Relaxed surfaces of Na3Sr2Th3F18 (I-43m)

Miller indices refer to the conventional cell with roughly a = 11.4 Å. A slab's termination, or an adsorbate's site, needn't be the most stable one. Unless it was free, the lattice is the bulk crystal's, which may come from another functional.

A (110) slab (72 F, 12 Na, 8 Sr and 12 Th atoms), relaxed in r2SCAN with the first 42 atoms held:
104
Lattice="9.9502 0 0 -3.3167 9.3812 0 0 0 31.9646" pbc="T T F"
F 2.615 0.797 13.301
F -0.12 2.731 13.301
F 6.513 6.82 13.595
F 4.259 8.414 13.595
F 5.844 1.112 13.846
F 4.041 5.716 13.791
F -0.899 5.88 13.846
F 2.417 3.419 13.989
Na 4.975 3.518 13.951
Na 1.658 5.863 13.951
Th 8.127 1.289 14.153
F 7.358 3.453 14.159
Th -1.494 8.092 14.153
F 0.803 8.089 14.159
F 6.513 9.211 14.976
Sr 5.054 7.148 15.789
F 2.417 0.082 15.915
F -0.728 2.307 15.915
F 4.381 2.318 15.934
F 0.725 4.903 15.934
Na 4.975 0 15.982
F 7.358 0.212 16.03
Na -1.658 4.691 15.982
F 5.734 4.773 16.049
F -2.253 7.008 16.03
F 2.589 6.997 16.049
Sr 1.737 2.457 16.176
F 3.197 4.521 16.989
Th 5.14 3.402 17.812
F 7.437 3.398 17.806
Th 1.494 5.98 17.812
F 0.725 8.144 17.806
Na 8.292 1.173 18.013
F 5.734 8.109 17.976
Na -1.658 8.209 18.013
F 5.734 1.19 18.118
F -0.79 5.803 18.118
F 0.725 1.025 18.173
F 3.197 2.129 18.369
F 0.942 3.724 18.369
F 5.932 5.488 18.664
F 3.197 7.422 18.664
Sr 5.102 7.215 7.711
F 8.585 2.38 7.819
F -0.618 8.887 7.819
F 7.389 6.665 8.037
F 3.821 9.188 8.037
Na 4.866 0.019 8.136
Na -1.604 4.594 8.136
F 6.371 9.01 8.92
Th 8.069 1.313 9.673
F 4.383 6.198 9.738
Th -1.451 8.045 9.673
F 5.719 1.356 9.758
F 7.29 3.57 9.811
F -0.628 5.844 9.758
F 0.935 8.063 9.811
Na 4.984 3.49 10.202
Na 1.629 5.862 10.202
F 2.713 3.836 10.264
F 2.575 0.803 10.422
F -0.102 2.696 10.422
F 6.985 6.626 10.828
F 3.919 8.794 10.828
F 7.561 1.979 11.895
Th 1.815 2.566 11.913
Sr 8.293 4.539 11.94
Th 4.846 6.854 11.946
F -0.654 7.789 11.895
Sr 1.515 9.332 11.94
F 4.138 2.394 11.987
F 0.878 4.699 11.987
F 5.698 4.701 11.959
F 2.533 6.94 11.959
F 7.598 0.044 19.947
F -2.491 7.178 19.947
F 2.499 0.067 20.023
Th 1.505 2.128 20.02
F -0.77 2.379 20.023
F 5.713 3.135 20.085
Sr 8.108 4.718 20.101
F 1.052 6.431 20.085
Th 5.142 7.272 20.056
Sr 1.746 9.217 20.101
F 5.843 5.458 21.438
F 3.198 7.328 21.438
F 3.341 2.291 21.503
F 1.047 3.914 21.503
Na 8.261 1.147 21.783
Na -1.673 8.171 21.783
F 5.96 8.429 21.781
F 5.949 1.192 22.025
F -0.859 6.006 22.025
F 0.859 1.214 22.108
F 7.624 3.311 22.087
F 0.58 8.291 22.087
Th 5.38 3.36 22.549
Th 1.374 6.192 22.549
F 3.282 4.641 22.881
Sr 1.905 2.695 23.674
F 4.121 2.268 24.123
F 0.765 4.642 24.123
F 6.138 4.242 24.3
F 1.953 7.201 24.3

A (100) slab (72 F, 12 Na, 8 Sr and 12 Th atoms), relaxed in r2SCAN with the first 40 atoms held:
104
Lattice="11.4895 0 0 0 11.4895 0 0 0 27.1095" pbc="T T F"
F 7.068 4.422 11.938
F 4.422 7.068 11.938
F 4.489 1.323 12.006
F 1.323 4.489 12.006
F 10.166 7 12.006
F 7 10.166 12.006
F 7.303 1.463 12.145
F 10.027 4.187 12.145
F 1.463 7.303 12.145
F 4.187 10.027 12.145
F 4.282 4.282 12.24
F 7.208 7.208 12.24
F 2.161 0.208 12.843
F 0.208 2.161 12.843
F 11.281 9.329 12.843
F 9.329 11.281 12.843
Th 5.745 5.745 13.27
Sr 2.736 2.736 13.418
Sr 8.754 8.754 13.418
Na 5.745 0 13.555
Na 0 5.745 13.555
Sr 8.48 3.009 13.691
Sr 3.009 8.48 13.691
Th 0 0 13.84
F 5.953 3.584 14.267
F 7.905 5.537 14.267
F 3.584 5.953 14.267
F 5.537 7.905 14.267
F 10.027 1.463 14.869
F 1.463 10.027 14.869
F 4.282 1.558 14.964
F 1.558 4.282 14.964
F 9.932 7.208 14.964
F 7.208 9.932 14.964
F 7.068 1.255 15.104
F 10.234 4.422 15.104
F 1.255 7.068 15.104
F 4.422 10.234 15.104
F 1.323 1.323 15.172
F 10.166 10.166 15.172
F 7.602 4.731 7.073
F 3.887 6.758 7.073
Na 5.745 0 7.848
Sr 8.843 2.732 7.841
Th 5.745 5.745 7.831
Sr 2.647 8.758 7.841
F 8.908 0.357 8.402
F 11.136 2.48 8.446
F 0.354 9.01 8.446
F 2.581 11.132 8.402
F 4.749 1.109 9.399
F 1.151 4.789 9.446
F 10.339 6.7 9.446
F 6.74 10.381 9.399
F 4.616 4.923 9.494
F 6.873 6.566 9.494
F 7.337 1.969 9.556
F 9.43 4.054 9.645
F 2.06 7.436 9.645
F 4.153 9.52 9.556
Th 11.463 3.334 10.538
Th 0.027 8.156 10.538
Th 8.234 0.048 10.587
Th 3.255 11.442 10.587
F 1.941 1.932 10.69
F 9.548 9.557 10.69
F 10.151 1.348 10.815
Na 5.668 2.896 10.803
Na 2.861 5.693 10.814
Na 8.629 5.797 10.814
Na 5.821 8.594 10.803
F 1.338 10.142 10.815
Na 8.606 0.052 16.295
Na 11.413 2.849 16.306
F 4.407 4.397 16.294
F 7.083 7.093 16.294
Na 0.076 8.64 16.306
Na 2.884 11.438 16.295
F 7.686 3.812 16.42
F 3.803 7.677 16.42
Th 2.489 5.697 16.522
Th 9 5.793 16.522
Th 5.718 2.411 16.572
Th 5.771 9.079 16.572
F 3.685 1.691 17.464
F 7.804 9.799 17.464
F 10.361 0.821 17.616
F 1.592 3.775 17.553
F 9.897 7.714 17.553
F 1.129 10.668 17.616
F 6.896 0.956 17.664
F 10.494 4.636 17.711
F 0.995 6.854 17.711
F 4.594 10.534 17.664
F 5.391 3.265 18.664
F 3.164 5.388 18.707
F 8.326 6.102 18.707
F 6.098 8.225 18.664
Th 0 0 19.278
Sr 3.098 3.013 19.268
Na 0 5.745 19.261
Sr 8.392 8.476 19.268
F 1.857 1.013 20.037
F 9.632 10.476 20.037

A (211) slab (108 F, 18 Na, 12 Sr and 18 Th atoms), relaxed in r2SCAN with the first 52 atoms held:
156
Lattice="9.9502 0 0 0 16.2486 0 0 0 28.9479" pbc="T T F"
Sr 1.737 8.124 12.501
F 6.513 3.056 12.554
F 6.513 13.193 12.554
Sr 1.422 0 12.724
Na 1.658 4.062 12.724
Na 1.658 12.186 12.724
F 9.051 3.995 12.806
F 4.381 8.124 12.779
F 9.222 8.124 12.801
F 9.051 12.254 12.806
F 4.041 4.11 12.936
F 4.041 12.138 12.936
F 9.249 1.381 13.521
F 9.249 14.868 13.521
F 7.358 6.253 13.749
F 7.358 9.996 13.749
F 2.527 1.926 13.836
F 2.527 14.323 13.836
Na 4.975 6.093 13.896
F 2.417 6.198 13.913
F 2.417 10.05 13.913
Na 4.975 10.155 13.896
Th 4.811 2.233 14.013
Th 4.811 14.016 14.013
F 4.259 0 14.658
Th 8.127 8.124 14.836
F 9.83 6.449 14.853
F 9.83 9.799 14.853
F 1.064 4.014 15.041
F 5.905 3.995 15.03
F 1.064 12.234 15.041
F 5.905 12.254 15.03
Sr 8.371 4.256 15.181
F 5.844 8.124 15.19
Sr 8.371 11.993 15.181
F 0.803 0 15.309
Th 8.456 0 15.302
F 6.513 1.381 15.455
F 6.513 14.868 15.455
F 2.615 8.124 15.82
F 9.051 2.069 16.142
Th 1.823 5.892 16.125
F 4.12 5.885 16.122
Th 1.823 10.357 16.125
F 4.12 10.363 16.122
F 9.051 14.18 16.142
Na 1.658 2.031 16.242
F 4.041 2.239 16.177
F 4.041 14.01 16.177
Na 1.658 14.218 16.242
F 7.576 6.449 16.447
F 7.576 9.799 16.447
F 6.457 3.886 7.804
F 6.457 12.363 7.804
F 0.553 0 7.997
F 5.817 0 8.055
F 0.816 3.964 8.139
F 0.816 12.285 8.139
Na 8.503 4.057 8.188
F 3.523 5.407 8.181
Sr 7.797 8.124 8.218
F 3.523 10.841 8.181
Na 8.503 12.192 8.188
F 9.34 6.301 8.306
F 9.34 9.948 8.306
Sr 8.227 0 8.356
F 1.636 8.124 8.503
F 5.897 6.79 8.869
F 5.897 9.459 8.869
Na 1.451 1.8 9.149
Th 1.59 5.795 9.123
Th 1.59 10.453 9.123
Na 1.451 14.448 9.149
F 3.884 1.983 9.159
F 8.996 2.114 9.202
F 8.996 14.135 9.202
F 3.884 14.266 9.159
Sr 5.188 4.12 9.641
Sr 5.188 12.128 9.641
Th 4.662 0 10.02
F 6.534 1.578 10.099
F 6.534 14.671 10.099
F 2.356 0 10.348
F 7.788 4.22 10.374
F 7.788 12.028 10.374
F 2.403 4.234 10.455
F 2.403 12.014 10.455
F 3.14 6.864 10.582
Th 5.195 8.124 10.643
F 7.567 8.124 10.602
F 3.14 9.385 10.582
F 9.009 0 10.836
F 0.532 6.322 11.075
F 0.532 9.927 11.075
F 0.715 2.146 11.42
F 5.762 6.079 11.435
F 5.762 10.17 11.435
F 0.715 14.103 11.42
Th 8.36 2.228 11.481
Th 8.36 14.02 11.481
Na 8.221 6.033 11.697
Na 8.221 10.216 11.697
F 4.242 1.388 11.872
F 4.242 14.86 11.872
Sr 5.004 0 17.151
Na 5.063 4.069 17.19
Na 5.063 12.18 17.19
F 9.84 5.162 17.284
F 9.84 11.087 17.284
F 7.603 0 17.435
Sr 4.83 8.124 17.422
F 7.426 4.017 17.533
F 7.426 12.232 17.533
F 2.568 0 17.565
F 2.474 4.185 17.578
F 2.474 12.063 17.578
F 2.697 6.783 18.189
F 2.697 9.466 18.189
F 0.801 1.922 18.438
F 5.632 5.962 18.429
F 5.632 10.286 18.429
F 0.801 14.326 18.438
F 5.712 2.297 18.55
F 5.712 13.951 18.55
Na 8.382 1.997 18.597
Na 8.382 14.252 18.597
Th 7.994 5.83 18.786
F 7.22 8.124 18.804
Th 7.994 10.419 18.786
F 5.701 0 19.531
F 3.339 1.684 19.511
F 3.339 14.565 19.511
Th 1.454 0 19.642
F 9.212 0 19.578
F 9.199 4.096 19.665
F 9.199 12.153 19.665
Th 1.646 8.124 19.776
Sr 1.628 3.758 19.87
Sr 1.628 12.491 19.87
F 9.714 6.774 20.081
F 4.04 8.124 20.054
F 9.714 9.474 20.081
Na 4.65 5.995 20.526
Na 4.65 10.254 20.526
Th 5.252 1.967 20.705
F 6.864 5.525 20.667
F 2.269 6.109 20.717
F 2.269 10.139 20.717
F 6.864 10.723 20.667
Th 5.252 14.281 20.705
F 7.354 2.141 20.893
F 7.354 14.107 20.893
F 3.986 3.841 21.032
F 3.986 12.407 21.032
F 1.283 1.719 21.123
F 1.283 14.53 21.123

A (310) slab (108 F, 18 Na, 12 Sr and 18 Th atoms), relaxed in r2SCAN with the first 59 atoms held:
156
Lattice="11.4895 0 0 -5.7448 18.1665 0 0 0 27.5824" pbc="T T F"
F -0.208 16.8 11.422
Th 0 10.262 11.52
F 0.208 4.534 11.888
F 3.584 0.486 12.04
F 7.905 0.881 12.171
F 7 8.103 12.196
Sr 2.736 3.806 12.252
Na -2.872 12.717 12.339
Na 2.872 12.717 12.339
F 4.187 17.241 12.305
Sr 8.48 3.46 12.425
F 4.187 8.192 12.372
F 2.161 6.386 12.506
F -4.489 17.33 12.481
F 9.329 6.781 12.637
F 5.953 2.733 12.789
F 4.422 11.064 13.111
F 1.558 1.85 13.23
Na 5.745 6.358 13.247
F 1.463 10.776 13.234
F -1.323 11.107 13.197
Th 0 15.171 13.157
Na 5.745 15.442 13.247
F 10.234 1.674 13.318
F -0.208 8.633 13.255
F -2.161 16.183 13.274
F 7.208 10.836 13.354
Th 0 6.268 13.517
F 2.161 16.051 13.669
F 7.068 13.575 13.948
F 10.027 4.555 14.031
Sr -2.736 8.997 13.982
F 1.323 13.489 13.991
F 4.282 4.435 14.091
Th 2.587 0 14.155
Th 8.902 0 14.155
F -1.463 13.732 14.219
F 7.068 4.677 14.32
Sr 3.009 9.17 14.328
F 4.282 13.612 14.279
F 1.323 4.592 14.363
F 7.905 2.116 14.641
Th 5.745 11.898 14.793
F 3.584 1.984 15.036
F 1.463 7.33 14.957
F 4.489 16.493 14.992
Na 0 2.725 15.064
F 4.422 7.059 15.114
F 7.208 7.39 15.077
F 5.537 9.533 15.056
Na 0 11.808 15.064
F -4.187 16.316 15.08
Th 5.745 2.995 15.154
F -1.323 7.102 15.199
F 0.208 15.434 15.522
F 3.584 11.386 15.673
F 1.255 0.837 15.829
F -3.584 11.781 15.805
Sr 2.736 14.706 15.885
F 1.51 3.446 8.018
F 10.091 3.415 7.991
F 4.805 12.004 7.958
F 2.777 8.243 8.524
F 4.221 14.97 8.654
Sr 2.786 10.749 8.866
Na 2.66 1.635 9.016
Na 8.788 1.77 9.012
F 7.785 5.558 8.96
F 7.628 8.889 9.235
F 0.524 9.932 9.317
Th 0.022 4.195 9.438
F 4.381 0.152 9.49
Th 5.64 13.456 9.466
F -3.992 14.749 9.493
F 10.034 0.146 9.641
F -4.196 18.081 9.71
F 1.47 18.155 9.685
F 1.892 5.636 9.84
Na 5.929 4.529 9.935
F 5.664 6.997 9.853
Na -0.003 13.494 9.939
F -1.165 6.184 9.994
F 4.322 9.506 10.154
F 7.106 2.68 10.293
Sr 3.157 16.447 10.285
Th 8.115 7.185 10.408
F 3.987 12.317 10.436
F 1.323 2.677 10.51
F 4.31 2.713 10.498
Th 3.451 7.354 10.461
F 9.967 2.984 10.592
Sr -2.79 16.576 10.628
F -1.316 11.859 10.655
F 1.456 11.901 10.715
F 6.795 12.193 10.877
Th 5.748 0.961 11.148
Na 0.036 0.723 11.211
F -1.934 8.968 11.231
F 5.012 14.75 11.216
F 4.331 5.379 11.308
F 1.759 8.695 11.3
F -1.428 14.444 11.437
F 1.479 14.681 11.376
F 7.244 5.371 11.586
Na 5.876 10.093 11.627
F -1.375 10.091 15.727
Na 8.605 5.485 15.793
F 9.908 0.959 16.02
Na 2.857 5.488 15.968
F 1.411 9.972 16.109
Sr -2.92 14.391 16.073
F 2.16 17.282 16.12
F -2.084 17.652 16.225
F 6.149 13.852 16.284
F 6.154 1.297 16.717
F 1.508 12.752 16.681
F 1.254 3.379 16.845
F 7.173 3.716 16.824
Th 5.792 7.858 16.833
F 7.63 9.358 16.837
Na 5.819 16.588 16.783
F 10.036 4.025 16.932
F 4.424 3.479 17.02
Na 0.511 8.1 17.028
F -1.413 12.766 17
F 3.883 9.112 17.102
Th 0.064 17.158 17.325
F 1.049 5.953 17.478
Sr 2.847 1.746 17.619
F 4.643 6.094 17.587
F 7.513 6.39 17.586
Th -2.204 10.707 17.719
Sr 8.548 1.915 17.808
F 4.294 15.008 17.813
F -1.346 15.436 17.793
F -1.477 8.497 17.94
Th 2.527 11.015 17.878
F 1.378 15.428 17.935
F -4.398 15.153 18.114
F -0.057 11.067 18.356
Na 0.193 13.603 18.364
Th 5.662 13.37 18.519
F 4.413 0.218 18.641
Th 0.053 4.294 18.588
Na 6.015 4.647 18.55
F -3.784 12.364 18.569
F 7.334 0.009 18.66
F 10.731 2.186 18.813
F 1.805 9.177 18.772
F 6.325 8.229 19.001
F 1.973 12.621 19.29
F 1.872 3.224 19.383
F 4.445 11.657 19.357
Sr 8.588 7.411 19.529
F -0.867 6.056 19.669
F -2.794 9.862 19.72
